Relaxed point defects in Al2InAs2Sb (Cmc21)

Each is one defect in a periodic cell, named by the atoms that it adds and removes. Nearby atoms may have rearranged, and its site needn't be the most stable one. Unless it was free, the lattice is the bulk crystal's, which may come from another functional.

One interstitial As atom (Al16As17In8Sb8, charge +2, atomic moments summing to 0.5 μB), loosely relaxed in r2SCAN+rVV10:
49
Lattice="0 7.246 -6.8783 0 7.246 6.8783 12.644 0 0" pbc="T T T"
As 4.075 6.124 -4.424
As 8.583 6.126 -4.384
As 10.13 9.802 -4.409
Sb 12.624 5.798 -4.261
Sb 6.286 9.55 -4.255
In 6.329 5.008 -3.596
In 12.32 8.419 -3.481
Al 2.285 4.803 -3.448
Al 10.35 4.751 -3.398
Al 4.106 8.296 -3.379
Al 8.463 8.324 -3.368
As 4.172 1.106 -1.035
As 8.585 1.116 -0.974
As 2.271 4.868 -0.999
As 2.306 12.029 -0.959
As 10.416 4.776 -0.928
As 4.101 8.4 -0.944
As 8.611 8.368 -0.929
As 10.367 12.019 -0.93
Sb 6.342 5.003 -0.81
Sb 0.023 8.692 -0.761
Sb 6.342 12.254 -0.811
Sb 0.063 1.341 -0.717
In 6.368 2.286 -0.172
Al 2.513 2.608 -0.163
In 6.367 9.536 -0.182
In 0.015 13.057 -0.163
In 0.002 5.954 -0.114
Al 10.327 2.507 -0.024
Al 4.109 6.15 -0.006
Al 8.59 6.115 0.024
Al 2.325 9.785 -0.009
Al 10.371 9.775 0.031
Al 4.101 13.385 -0.003
Al 8.575 13.383 0.031
As 0.338 2.997 1.54
As 2.717 2.74 2.318
As 4.126 6.226 2.448
As 8.575 6.147 2.48
As 2.297 9.794 2.468
As 10.358 9.755 2.506
Sb 6.365 9.563 2.601
Sb 0.006 5.892 2.727
In 0.023 8.73 3.243
In 6.328 5.036 3.282
Al 8.565 8.38 3.448
Al 4.13 8.452 3.394
Al 10.32 4.789 3.49
Al 2.386 4.903 3.467

One interstitial As atom (Al16As17In8Sb8, charge -2, atomic moments summing to 0.4 μB), relaxed in r2SCAN+rVV10:
49
Lattice="0 7.246 -6.8783 0 7.246 6.8783 12.644 0 0" pbc="T T T"
As 4.174 6.087 -4.458
As 8.535 6.089 -4.45
Sb 0.029 5.798 -4.307
Sb 6.348 9.488 -4.299
As 2.393 9.65 -4.308
As 10.29 9.66 -4.302
In 0.017 8.567 -3.696
In 6.35 4.838 -3.639
Al 2.367 4.76 -3.517
Al 10.345 4.757 -3.507
Al 4.178 8.288 -3.434
Al 8.514 8.292 -3.431
As 2.325 4.729 -1.05
As 4.021 1.082 -0.974
As 8.668 1.082 -0.971
As 10.352 4.722 -1.039
As 4.138 8.289 -0.978
As 8.547 8.295 -0.974
As 2.316 11.892 -1.023
As 10.385 11.896 -1.022
Sb 6.335 4.887 -0.831
Sb 0.023 8.606 -0.815
Sb 6.354 12.2 -0.847
Sb 0.019 1.466 -0.644
In 0.014 5.878 -0.321
In 0.029 13.086 -0.312
In 6.343 2.133 -0.228
In 6.341 9.476 -0.121
Al 2.347 9.677 -0.055
Al 4.072 13.301 -0.053
Al 4.099 6.048 -0.02
Al 8.58 6.052 -0.02
Al 10.344 9.68 -0.049
Al 8.632 13.301 -0.045
Al 2.303 2.533 0.094
Al 10.388 2.534 0.104
As 0.044 4.574 1.916
As 4.018 6.043 2.45
As 8.683 6.043 2.447
As 2.469 9.801 2.368
As 10.205 9.804 2.375
Sb 6.336 9.342 2.676
In 6.354 4.961 3.222
Al 2.088 4.775 3.351
Al 10.627 4.792 3.357
Al 4.022 8.282 3.431
Al 8.657 8.281 3.431
In 0.015 9.59 3.454
Sb 0.019 6.758 3.644

One interstitial As atom (Al16As17In8Sb8, charge -4, atomic moments summing to 0.4 μB), loosely relaxed in r2SCAN+rVV10:
49
Lattice="0 7.246 -6.8783 0 7.246 6.8783 12.644 0 0" pbc="T T T"
As 4.17 6.089 -4.488
As 8.585 6.094 -4.457
Sb 6.338 9.437 -4.312
As 2.459 9.763 -4.291
As 10.195 9.794 -4.299
Sb 0.04 5.789 -4.18
In 12.642 8.665 -3.971
Al 2.398 4.676 -3.575
In 6.37 4.909 -3.612
Al 10.351 4.667 -3.546
Al 4.148 8.294 -3.443
Al 8.528 8.311 -3.438
As 2.395 4.655 -1.101
As 10.304 4.667 -1.079
As 3.99 1.059 -1.004
As 4.136 8.234 -0.989
As 8.534 8.263 -0.98
Sb 0.021 8.655 -0.998
As 2.346 11.846 -1.008
As 10.367 11.852 -1.019
Sb 6.36 12.174 -0.883
Sb 6.353 4.856 -0.797
In 0.029 5.874 -0.552
Sb 12.626 1.352 -0.27
In 6.322 2.086 -0.252
In 0.035 12.935 -0.201
In 6.322 9.457 -0.13
Al 2.328 9.618 -0.079
Al 10.366 9.628 -0.061
Al 4.084 13.282 -0.077
Al 8.631 13.274 -0.056
Al 4.103 5.996 -0.015
Al 8.593 6.017 -0.019
Al 2.314 2.538 0.12
Al 10.297 2.537 0.111
As 0.071 4.748 1.857
As 2.351 9.704 2.341
As 8.696 6.067 2.444
As 10.313 9.704 2.362
As 4.032 6.062 2.456
Sb 6.319 9.412 2.674
In 6.373 4.931 3.173
Al 2.052 4.866 3.369
Al 10.698 4.89 3.365
Al 4.014 8.322 3.388
Al 8.638 8.324 3.386
Sb 0.039 6.864 3.825
In 0.023 9.88 3.892
As 8.645 8.293 5.876

One interstitial Sb atom (Al16As16In8Sb9, charge +1), relaxed in r2SCAN+rVV10:
49
Lattice="0 7.246 -6.8783 0 7.246 6.8783 12.644 0 0" pbc="T T T"
As 4.026 6.138 -4.448
As 8.553 6.107 -4.376
As 10.044 9.765 -4.394
Sb 12.546 5.764 -4.279
Sb 6.271 9.494 -4.208
In 6.282 5.025 -3.597
Al 2.227 4.825 -3.482
Al 10.301 4.704 -3.388
Al 4.041 8.325 -3.41
Al 8.438 8.312 -3.357
In 12.169 8.36 -3.425
As 8.576 1.088 -0.958
As 2.22 4.873 -1.036
As 4.054 8.378 -0.964
As 2.269 11.994 -0.995
As 10.362 4.726 -0.916
As 8.572 8.329 -0.915
As 10.32 11.971 -0.928
Sb 6.291 4.959 -0.804
Sb 6.306 12.224 -0.82
Sb 0.056 1.301 -0.737
Sb 12.612 8.643 -0.72
Al 2.527 2.605 -0.221
In 6.322 9.504 -0.195
In 12.617 13.032 -0.192
In 6.356 2.24 -0.125
In 12.587 5.905 -0.086
Al 10.334 2.462 0.022
Al 4.061 6.127 -0.016
Al 8.542 6.075 0.033
Al 2.276 9.755 -0.029
Al 4.058 13.357 -0.029
Al 8.54 13.352 0.035
Al 10.331 9.735 0.055
Sb 0.451 2.983 1.691
As 3.089 2.892 2.166
As 4.117 6.286 2.439
As 8.539 6.122 2.491
As 10.317 9.714 2.524
As 2.263 9.808 2.452
Sb 6.363 9.588 2.591
Sb 12.611 5.907 2.749
In 6.285 5 3.264
In 0.006 8.739 3.279
Al 2.398 4.91 3.425
Al 4.126 8.498 3.373
Al 10.278 4.734 3.485
Al 8.526 8.348 3.467
As 4.171 8.325 5.812

One interstitial Sb atom (Al16As16In8Sb9, charge +3), relaxed in r2SCAN+rVV10:
49
Lattice="0 7.246 -6.8783 0 7.246 6.8783 12.644 0 0" pbc="T T T"
As 4.057 6.109 -4.372
As 8.585 6.111 -4.385
As 2.286 9.742 -4.428
As 10.363 9.743 -4.422
Sb 6.33 9.533 -4.252
Sb -0.001 5.78 -4.249
In 6.322 4.967 -3.615
In -0.001 8.44 -3.521
Al 2.278 4.752 -3.392
Al 10.357 4.757 -3.404
Al 4.142 8.307 -3.382
Al 8.505 8.31 -3.389
As 4.166 1.065 -0.99
As 8.483 1.071 -0.994
Sb 0.003 1.23 -0.864
As 2.211 4.745 -0.893
As 10.417 4.745 -0.904
As 4.036 8.33 -0.944
As 8.587 8.324 -0.949
As 2.31 12.014 -0.945
As 10.323 12.008 -0.942
Sb 6.309 4.987 -0.829
Sb 12.636 8.895 -0.792
Sb 6.315 12.181 -0.777
In 6.322 2.301 -0.156
In 12.631 6.233 -0.214
In 6.316 9.452 -0.181
In 12.636 12.979 -0.16
Al 2.388 2.386 -0.1
Al 10.266 2.391 -0.101
Al 4.074 6.089 0.038
Al 8.557 6.083 0.038
Al 2.355 9.79 0.028
Al 10.269 9.785 0.029
Al 4.097 13.35 0.044
Al 8.535 13.35 0.033
Sb 0.004 3.564 1.165
As 4.092 6.11 2.484
As 8.555 6.105 2.481
As 2.338 9.761 2.493
As 10.301 9.762 2.493
Sb 6.323 9.5 2.604
Sb -0.001 6.023 2.777
In 12.641 8.887 3.226
In 6.322 4.994 3.325
Al 4.108 8.345 3.435
Al 8.539 8.342 3.434
Al 2.324 4.791 3.481
Al 10.326 4.787 3.486

One interstitial Sb atom (Al16As16In8Sb9, charge -1), loosely relaxed in r2SCAN+rVV10:
49
Lattice="0 7.246 -6.8783 0 7.246 6.8783 12.644 0 0" pbc="T T T"
As 4.047 6.134 -4.412
As 8.564 6.156 -4.355
As 10.197 9.772 -4.359
Sb 12.576 5.677 -4.341
Sb 6.375 9.514 -4.181
In 6.31 5.009 -3.569
Al 10.308 4.748 -3.36
Al 2.252 4.8 -3.439
Al 4.134 8.331 -3.381
In 12.297 8.251 -3.417
Al 8.538 8.369 -3.34
As 4.08 1.113 -1
As 2.229 4.786 -0.992
As 2.285 11.944 -0.973
As 8.597 1.099 -0.928
As 10.381 4.72 -0.889
As 4.041 8.339 -0.93
As 8.544 8.322 -0.892
As 10.314 11.942 -0.949
Sb 0.033 1.355 -0.827
Sb 6.301 4.942 -0.767
Sb 6.31 12.23 -0.784
Sb 12.579 8.549 -0.686
In 12.62 13.089 -0.315
In 6.326 2.204 -0.109
In 6.291 9.499 -0.147
Al 2.326 2.524 -0.029
Al 4.044 6.08 0.032
Al 2.231 9.715 -0.014
Al 10.323 9.724 0.046
Al 8.569 13.349 0.042
Al 4.04 13.363 -0.012
Al 10.411 2.451 0.06
In 12.633 5.812 0.051
Al 8.56 6.064 0.059
Sb 0.624 3.11 2.137
As 3.34 2.921 2.193
As 8.576 6.105 2.52
As 4.057 6.256 2.497
As 2.252 9.819 2.461
As 10.177 9.814 2.5
Sb 6.32 9.546 2.65
Sb 12.624 6.219 2.838
In 6.281 5.021 3.284
In 12.526 8.934 3.256
Al 4.051 8.472 3.429
Al 2.279 4.838 3.458
Al 10.421 4.778 3.468
Al 8.524 8.336 3.49

One interstitial Sb atom (Al16As16In8Sb9, charge -3), loosely relaxed in r2SCAN+rVV10:
49
Lattice="0 7.246 -6.8783 0 7.246 6.8783 12.644 0 0" pbc="T T T"
As 3.984 6.077 -4.357
As 10.287 9.755 -4.367
As 8.695 6.106 -4.342
Sb 6.345 9.124 -4.311
As 2.071 9.639 -4.332
Sb 12.602 5.831 -4.237
In 6.35 5.09 -3.703
In 12.492 8.526 -3.565
Al 3.99 8.347 -3.453
Al 2.192 4.732 -3.402
Al 10.416 4.682 -3.353
Al 8.631 8.324 -3.35
As 4.074 8.291 -0.993
As 4.036 1.085 -0.923
As 2.267 4.694 -0.947
As 10.452 4.702 -0.889
Sb 6.398 4.953 -0.904
As 8.629 8.314 -0.895
As 2.339 11.94 -0.94
As 10.395 11.939 -0.902
Sb 0.021 1.328 -0.769
Sb 6.399 12.157 -0.755
Sb 0.015 8.548 -0.744
In 6.351 2.173 -0.229
In 6.316 9.429 -0.194
In 0.058 13.071 -0.177
Al 10.383 2.431 0.026
In 0.079 5.835 0.035
Al 8.618 6.047 0.042
Al 2.29 2.477 0.098
Al 4.124 5.987 0.053
Al 2.309 9.671 0.06
Al 10.421 9.698 0.072
Al 4.134 13.309 0.056
Al 8.612 13.318 0.067
As 3.008 6.701 2.089
Sb 4.824 4.319 2.323
As 8.583 6.133 2.487
As 10.456 9.717 2.532
As 2.295 9.766 2.54
Sb 6.36 9.602 2.616
Sb 12.559 5.739 2.823
In 0.066 8.515 3.287
Al 2.395 4.684 3.448
Al 8.628 8.375 3.396
Al 10.256 4.739 3.508
Al 4.208 8.292 3.476
In 6.15 6.299 3.69
As 8.632 8.293 5.875

One interstitial Sb atom (Al16As16In8Sb9, charge +2, atomic moments summing to 0.5 μB), relaxed in r2SCAN+rVV10:
49
Lattice="0 7.246 -6.8783 0 7.246 6.8783 12.644 0 0" pbc="T T T"
As 4.047 6.119 -4.43
As 8.557 6.105 -4.39
As 10.068 9.776 -4.419
Sb 12.582 5.753 -4.281
Sb 6.285 9.523 -4.25
In 6.3 4.995 -3.606
Al 10.31 4.723 -3.395
Al 2.256 4.806 -3.447
Al 4.092 8.287 -3.38
Al 8.436 8.29 -3.355
In 12.209 8.326 -3.406
As 8.564 1.08 -0.981
As 2.224 4.836 -0.995
As 2.276 12.01 -0.974
As 10.381 4.745 -0.925
As 8.581 8.332 -0.923
As 4.068 8.367 -0.949
As 10.327 11.982 -0.933
Sb 0.059 1.297 -0.765
Sb 6.303 4.972 -0.822
Sb 6.307 12.217 -0.814
Sb 12.631 8.686 -0.722
In 6.361 2.26 -0.168
Al 2.51 2.554 -0.191
In 6.333 9.499 -0.188
In 12.62 13.031 -0.191
In 12.599 5.958 -0.101
Al 10.319 2.46 -0.045
Al 4.071 6.115 -0.011
Al 8.548 6.078 0.021
Al 10.326 9.75 0.043
Al 2.309 9.771 -0.021
Al 4.072 13.36 -0.009
Al 8.539 13.351 0.025
Sb 0.281 3.102 1.636
As 2.868 2.778 2.276
As 4.109 6.245 2.439
As 8.534 6.122 2.474
As 10.318 9.73 2.51
As 2.284 9.801 2.457
Sb 6.355 9.556 2.593
Sb 12.617 5.945 2.764
In 6.288 5.015 3.28
In 0.004 8.795 3.269
Al 8.534 8.347 3.447
Al 4.12 8.46 3.383
Al 10.277 4.77 3.489
Al 2.388 4.904 3.456
As 4.18 8.32 5.825

One interstitial Sb atom (Al16As16In8Sb9, charge -2, atomic moments summing to 0.5 μB), loosely relaxed in r2SCAN+rVV10:
49
Lattice="0 7.246 -6.8783 0 7.246 6.8783 12.644 0 0" pbc="T T T"
As 4.011 6.054 -4.353
As 10.29 9.72 -4.376
As 8.67 6.061 -4.349
Sb 6.356 9.155 -4.269
As 2.089 9.63 -4.343
Sb 12.603 5.851 -4.244
In 6.347 5.021 -3.643
In 12.506 8.534 -3.564
Al 4.003 8.321 -3.452
Al 10.427 4.687 -3.362
Al 2.184 4.767 -3.389
Al 8.634 8.28 -3.358
As 8.653 1.058 -0.995
As 4.066 8.316 -0.991
As 4.063 1.104 -0.922
As 2.256 4.705 -0.937
As 10.433 4.708 -0.898
As 8.622 8.326 -0.904
As 10.392 11.934 -0.905
As 2.321 11.957 -0.937
Sb 0.03 1.329 -0.779
Sb 6.372 4.95 -0.849
Sb 0.021 8.548 -0.75
Sb 6.382 12.218 -0.737
In 6.382 2.172 -0.183
In 6.315 9.457 -0.224
In 0.042 13.078 -0.175
Al 10.403 2.441 0.024
In 0.048 5.831 0.005
Al 4.089 6.032 0.045
Al 8.608 6.059 0.033
Al 2.3 9.69 0.048
Al 2.285 2.477 0.083
Al 10.427 9.694 0.061
Al 4.104 13.33 0.061
Al 8.629 13.33 0.065
As 3.036 6.693 2.146
Sb 4.793 4.309 2.312
As 8.654 6.151 2.481
As 10.478 9.726 2.519
As 2.247 9.807 2.529
Sb 6.369 9.504 2.615
Sb 12.557 5.715 2.796
In 0.06 8.487 3.286
Al 8.686 8.377 3.414
Al 2.365 4.666 3.466
Al 10.269 4.691 3.513
Al 4.098 8.398 3.477
In 6.222 6.205 3.597

One interstitial Al atom (Al17As16In8Sb8, charge +3), loosely relaxed in r2SCAN+rVV10:
49
Lattice="0 7.246 -6.8783 0 7.246 6.8783 12.644 0 0" pbc="T T T"
As 4.053 6.128 -4.407
As 8.587 6.127 -4.409
As 2.19 9.77 -4.425
As 10.455 9.78 -4.424
Sb 6.322 9.539 -4.282
Sb 12.641 5.745 -4.232
In 6.318 5.006 -3.619
Al 2.309 4.741 -3.422
Al 10.33 4.735 -3.424
Al 4.122 8.337 -3.417
Al 8.524 8.337 -3.422
In 12.639 8.372 -3.435
As 4.112 1.077 -0.981
As 8.521 1.08 -0.983
As 2.302 4.761 -0.952
As 10.339 4.755 -0.952
As 4.054 8.39 -0.971
As 8.592 8.389 -0.977
As 2.237 12.017 -0.936
As 10.394 12.022 -0.935
Sb 12.64 1.423 -0.776
Sb 6.32 5.01 -0.834
Sb 6.316 12.216 -0.813
Sb 0.001 8.634 -0.683
In 6.316 2.292 -0.193
In 12.642 5.88 -0.245
In 6.324 9.504 -0.181
Al 2.391 2.486 -0.07
Al 10.248 2.481 -0.072
In 12.639 13.135 -0.13
Al 4.084 6.147 0.008
Al 8.557 6.144 0.004
Al 2.304 9.761 0.026
Al 10.342 9.766 0.02
Al 4.082 13.339 0.011
Al 8.552 13.34 0.009
Al 12.641 3.406 1.443
As 4.071 6.117 2.467
As 8.564 6.114 2.461
As 2.322 9.742 2.488
As 10.317 9.738 2.485
Sb 6.322 9.517 2.612
Sb 12.641 5.903 2.727
In 12.642 8.811 3.234
In 6.318 5.003 3.284
Al 8.541 8.35 3.437
Al 4.097 8.352 3.44
Al 2.312 4.794 3.497
Al 10.325 4.795 3.497

One interstitial Al atom (Al17As16In8Sb8, charge +1), loosely relaxed in r2SCAN+rVV10:
49
Lattice="0 7.246 -6.8783 0 7.246 6.8783 12.644 0 0" pbc="T T T"
As 4.064 6.078 -4.384
As 8.578 6.093 -4.397
As 2.273 9.702 -4.383
As 10.394 9.71 -4.377
Sb 12.624 5.829 -4.237
Sb 6.338 9.435 -4.246
In 6.332 4.96 -3.597
In 0.012 8.562 -3.611
Al 10.348 4.711 -3.451
Al 2.25 4.754 -3.4
Al 4.078 8.335 -3.434
Al 8.592 8.335 -3.422
As 10.257 4.656 -0.99
As 8.596 8.338 -0.953
As 4.095 8.368 -0.957
As 2.263 12.036 -0.974
As 4.075 1.114 -0.939
As 8.596 1.061 -0.949
As 2.239 4.757 -0.925
As 10.392 11.961 -0.944
Sb 0.008 1.36 -0.755
Sb 6.339 4.936 -0.803
Sb 0 8.577 -0.792
Sb 6.326 12.213 -0.781
In 6.351 2.208 -0.159
In 12.489 5.761 -0.247
In 6.354 9.491 -0.162
In 12.635 13.114 -0.156
Al 10.363 2.436 0.029
Al 2.281 2.483 0.023
Al 4.118 6.087 -0.015
Al 8.556 6.099 0.019
Al 10.378 9.708 0.011
Al 2.286 9.787 -0.045
Al 8.589 13.317 0.02
Al 4.077 13.356 0.023
Al 1.974 7.284 1.217
As 4.134 6.072 2.484
As 8.611 6.095 2.48
As 2.263 9.692 2.488
As 10.343 9.711 2.473
Sb 12.627 5.839 2.634
Sb 6.344 9.48 2.635
In 6.4 4.902 3.309
In 12.567 8.632 3.349
Al 2.291 4.714 3.441
Al 10.342 4.701 3.475
Al 4.119 8.349 3.478
Al 8.577 8.333 3.466

One interstitial In atom (Al16As16In9Sb8, charge +3), relaxed in r2SCAN+rVV10:
49
Lattice="0 7.246 -6.8783 0 7.246 6.8783 12.644 0 0" pbc="T T T"
As 4.073 6.121 -4.393
As 8.569 6.119 -4.394
As 2.272 9.741 -4.399
As 10.376 9.753 -4.403
Sb 6.325 9.531 -4.26
Sb 12.64 5.78 -4.207
In 6.318 4.976 -3.603
In 12.636 8.445 -3.487
Al 10.331 4.75 -3.419
Al 2.31 4.76 -3.417
Al 4.135 8.327 -3.4
Al 8.517 8.325 -3.403
As 4.131 1.057 -0.986
As 8.491 1.062 -0.991
As 4.058 8.359 -0.956
As 8.591 8.359 -0.961
As 2.29 4.744 -0.942
As 10.355 4.74 -0.943
As 2.257 12.014 -0.928
As 10.375 12.023 -0.93
Sb 12.633 1.348 -0.841
Sb 6.319 4.995 -0.821
Sb 6.318 12.192 -0.803
Sb 0.002 8.752 -0.725
In 0.001 6.028 -0.344
In 6.312 2.286 -0.166
In 6.324 9.477 -0.17
Al 2.408 2.438 -0.065
Al 10.223 2.432 -0.072
In 12.641 13.082 -0.112
Al 4.084 6.122 0.026
Al 8.56 6.119 0.02
Al 2.341 9.767 0.033
Al 10.308 9.776 0.028
Al 4.095 13.331 0.029
Al 8.541 13.335 0.026
In 12.641 3.543 1.238
As 4.069 6.112 2.479
As 8.56 6.11 2.472
As 2.336 9.763 2.49
As 10.309 9.755 2.489
Sb 6.322 9.498 2.619
Sb 12.639 5.962 2.779
In 0.003 8.847 3.19
In 6.315 4.998 3.295
Al 4.095 8.345 3.439
Al 8.545 8.343 3.434
Al 2.314 4.781 3.502
Al 10.317 4.785 3.499

One interstitial In atom (Al16As16In9Sb8, charge +1), relaxed in r2SCAN+rVV10:
49
Lattice="0 7.246 -6.8783 0 7.246 6.8783 12.644 0 0" pbc="T T T"
As 4.069 6.1 -4.386
As 8.579 6.077 -4.396
As 2.281 9.713 -4.392
As 10.366 9.7 -4.38
Sb 12.623 5.845 -4.238
Sb 6.354 9.431 -4.244
In 0.007 8.583 -3.652
In 6.325 4.956 -3.617
Al 10.356 4.702 -3.463
Al 2.254 4.798 -3.385
Al 8.592 8.307 -3.415
Al 4.087 8.353 -3.435
As 8.595 1.05 -0.951
As 10.229 4.637 -1.006
As 4.104 8.379 -0.964
As 2.26 12.057 -0.98
As 4.075 1.123 -0.944
As 2.245 4.772 -0.919
As 8.592 8.332 -0.948
As 10.377 11.956 -0.926
Sb 6.369 4.909 -0.825
Sb 12.614 8.607 -0.844
Sb 6.321 12.213 -0.772
Sb 0.004 1.367 -0.741
In 12.436 5.755 -0.261
In 6.354 2.192 -0.155
In 6.355 9.492 -0.157
In 12.626 13.117 -0.158
Al 10.35 2.429 0.031
Al 2.285 2.495 0.016
Al 4.19 6.071 -0.022
Al 8.557 6.096 0.025
Al 10.369 9.703 0.021
Al 2.28 9.822 -0.039
Al 8.579 13.314 0.027
Al 4.073 13.37 0.022
In 1.954 7.245 1.17
As 4.201 6.049 2.51
As 8.617 6.097 2.483
As 10.362 9.697 2.48
As 2.27 9.764 2.522
Sb 6.35 9.48 2.634
Sb 12.571 5.79 2.674
In 6.435 4.886 3.328
Al 2.3 4.722 3.436
In 12.583 8.614 3.366
Al 10.304 4.672 3.501
Al 8.581 8.335 3.467
Al 4.121 8.358 3.471

One interstitial In atom (Al16As16In9Sb8, charge +2, atomic moments summing to 0.5 μB), relaxed in r2SCAN+rVV10:
49
Lattice="0 7.246 -6.8783 0 7.246 6.8783 12.644 0 0" pbc="T T T"
As 4.073 6.121 -4.387
As 8.569 6.121 -4.391
As 2.289 9.719 -4.388
As 10.353 9.725 -4.387
Sb 12.643 5.79 -4.235
Sb 6.324 9.523 -4.248
In 6.32 4.967 -3.603
In 12.639 8.462 -3.518
Al 2.301 4.761 -3.413
Al 10.341 4.759 -3.416
Al 4.126 8.333 -3.393
Al 8.521 8.334 -3.394
As 4.125 1.076 -0.981
As 8.508 1.079 -0.986
As 2.257 4.746 -0.936
As 10.385 4.745 -0.937
As 4.056 8.345 -0.944
As 8.585 8.342 -0.947
As 2.285 12.009 -0.944
As 10.354 12.011 -0.941
Sb 12.639 1.295 -0.841
Sb 6.317 4.986 -0.815
Sb 12.642 8.799 -0.764
Sb 6.32 12.193 -0.794
In 0 6.096 -0.283
In 6.317 2.28 -0.158
In 6.321 9.469 -0.165
Al 2.362 2.424 -0.055
Al 10.275 2.423 -0.058
In 12.642 13.048 -0.149
Al 4.074 6.101 0.024
Al 8.566 6.097 0.023
Al 2.338 9.774 0.025
Al 10.302 9.776 0.024
Al 4.093 13.346 0.029
Al 8.548 13.348 0.025
In 12.639 3.562 1.218
As 4.069 6.106 2.481
As 8.566 6.104 2.479
As 2.327 9.766 2.488
As 10.312 9.764 2.488
Sb 6.319 9.49 2.622
Sb 12.638 6.018 2.733
In 12.641 8.839 3.233
In 6.317 4.992 3.299
Al 4.087 8.345 3.439
Al 8.552 8.345 3.436
Al 2.29 4.776 3.476
Al 10.346 4.776 3.479

Al in place of one Sb atom (Al17As16In8Sb7, charge -1, atomic moments summing to 0.4 μB), relaxed in r2SCAN+rVV10:
48
Lattice="0 7.246 -6.8783 0 7.246 6.8783 12.644 0 0" pbc="T T T"
As 4.063 6.115 -4.378
As 8.603 6.11 -4.399
As 10.344 9.757 -4.432
As 2.207 9.712 -4.349
Sb 0.017 5.913 -4.244
Sb 6.303 9.491 -4.241
In 6.332 4.988 -3.604
Al 10.424 4.737 -3.441
Al 2.26 4.755 -3.386
Al 4.034 8.372 -3.409
Al 8.58 8.375 -3.443
In 12.535 8.631 -3.415
As 8.573 1.127 -0.976
As 10.437 4.745 -0.97
As 8.624 8.369 -0.969
As 10.363 12.031 -0.985
As 4.063 1.114 -0.928
As 2.272 4.713 -0.918
As 4.036 8.376 -0.93
As 2.288 11.972 -0.941
Sb 12.64 1.357 -0.807
Sb 6.337 5.009 -0.8
Sb 6.325 12.214 -0.8
Al 0.041 8.641 -0.744
In 0.053 6.054 -0.272
In 6.321 2.272 -0.169
In 6.334 9.467 -0.176
In 0.012 13.115 -0.174
Al 10.458 9.763 -0.073
Al 2.248 2.469 0.048
Al 10.383 2.497 -0.014
Al 4.056 6.11 0.011
Al 8.63 6.102 -0.022
Al 4.067 13.351 0.025
Al 8.573 13.374 0.005
Al 2.195 9.706 0.061
As 10.409 9.737 2.433
As 4.058 6.113 2.492
As 8.588 6.127 2.46
As 2.292 9.753 2.533
Sb 0.013 5.859 2.584
Sb 6.326 9.495 2.633
In 6.33 4.987 3.272
In 0.02 8.585 3.267
Al 10.391 4.759 3.421
Al 8.604 8.383 3.424
Al 2.252 4.737 3.463
Al 4.07 8.363 3.477

In in place of one As atom (Al16As15In9Sb8, charge -2), relaxed in r2SCAN+rVV10:
48
Lattice="0 7.246 -6.8783 0 7.246 6.8783 12.644 0 0" pbc="T T T"
As 4.151 6.066 -4.38
As 8.598 6.131 -4.379
As 10.337 9.739 -4.386
Sb 12.586 5.873 -4.207
Sb 6.279 9.435 -4.197
In 0.034 8.667 -3.666
In 6.373 4.946 -3.571
Al 2.253 4.783 -3.517
Al 10.371 4.731 -3.411
Al 8.566 8.401 -3.437
Al 4.027 8.281 -3.335
As 4.094 1.114 -1.051
As 2.272 4.801 -1.065
As 8.597 8.361 -0.957
As 10.391 11.995 -0.955
As 8.593 1.117 -0.931
Sb 0.012 1.412 -0.862
As 10.381 4.749 -0.936
As 4.093 8.357 -0.868
As 2.251 12.065 -0.857
Sb 6.325 4.97 -0.769
Sb 12.623 8.602 -0.815
Sb 6.317 12.234 -0.808
In 6.304 2.225 -0.119
Al 2.317 2.538 -0.113
In 0.028 5.878 -0.145
In 6.349 9.502 -0.146
In 12.622 13.195 -0.111
Al 10.403 2.493 0.032
Al 4.048 6.095 0.039
Al 8.584 6.11 0.028
Al 2.243 9.748 -0.006
Al 10.394 9.734 0.014
Al 8.583 13.344 0.018
Al 4.077 13.408 0.039
In 2.35 2.556 2.417
As 8.568 6.078 2.503
As 4.057 6.16 2.498
As 2.232 9.738 2.473
As 10.294 9.75 2.479
Sb 6.369 9.493 2.639
Sb 0.005 5.902 2.655
In 12.566 8.625 3.224
In 6.277 4.937 3.26
Al 10.399 4.734 3.439
Al 4.092 8.403 3.382
Al 8.573 8.323 3.476
Al 2.272 4.818 3.555

In in place of one As atom (Al16As15In9Sb8, charge -1, atomic moments summing to 0.5 μB), relaxed in r2SCAN+rVV10:
48
Lattice="0 7.246 -6.8783 0 7.246 6.8783 12.644 0 0" pbc="T T T"
As 8.581 6.104 -4.381
As 4.065 6.175 -4.375
As 10.322 9.731 -4.394
Sb 12.563 5.866 -4.221
Sb 6.318 9.469 -4.216
In 6.307 5.013 -3.579
In 12.634 8.637 -3.648
Al 2.226 4.796 -3.521
Al 10.361 4.706 -3.411
Al 8.577 8.367 -3.43
Al 4.101 8.391 -3.27
As 4.087 1.115 -1.051
As 2.261 4.816 -1.078
As 8.586 8.362 -0.956
As 10.377 11.985 -0.956
As 8.581 1.115 -0.936
Sb 12.63 1.384 -0.874
As 10.373 4.743 -0.937
Sb 6.323 4.974 -0.777
As 4.092 8.363 -0.835
Sb 12.615 8.592 -0.805
As 2.252 12.044 -0.823
Sb 6.31 12.245 -0.801
Al 2.284 2.541 -0.19
In 0.013 5.87 -0.159
In 6.301 2.232 -0.144
In 6.354 9.522 -0.138
In 12.599 13.177 -0.121
Al 10.384 2.487 0.023
Al 4.049 6.076 0.027
Al 8.582 6.113 0.025
Al 2.228 9.728 0.022
Al 10.385 9.728 0.014
Al 8.579 13.346 0.018
Al 4.074 13.419 0.042
In 2.287 2.554 2.356
As 4.112 6.142 2.492
As 8.61 6.109 2.497
As 2.236 9.733 2.489
As 10.347 9.714 2.478
Sb 0.076 5.781 2.645
Sb 6.354 9.535 2.648
In 12.603 8.546 3.22
In 6.348 4.958 3.274
Al 10.409 4.723 3.445
Al 4.101 8.403 3.385
Al 8.575 8.355 3.472
Al 2.387 4.832 3.623
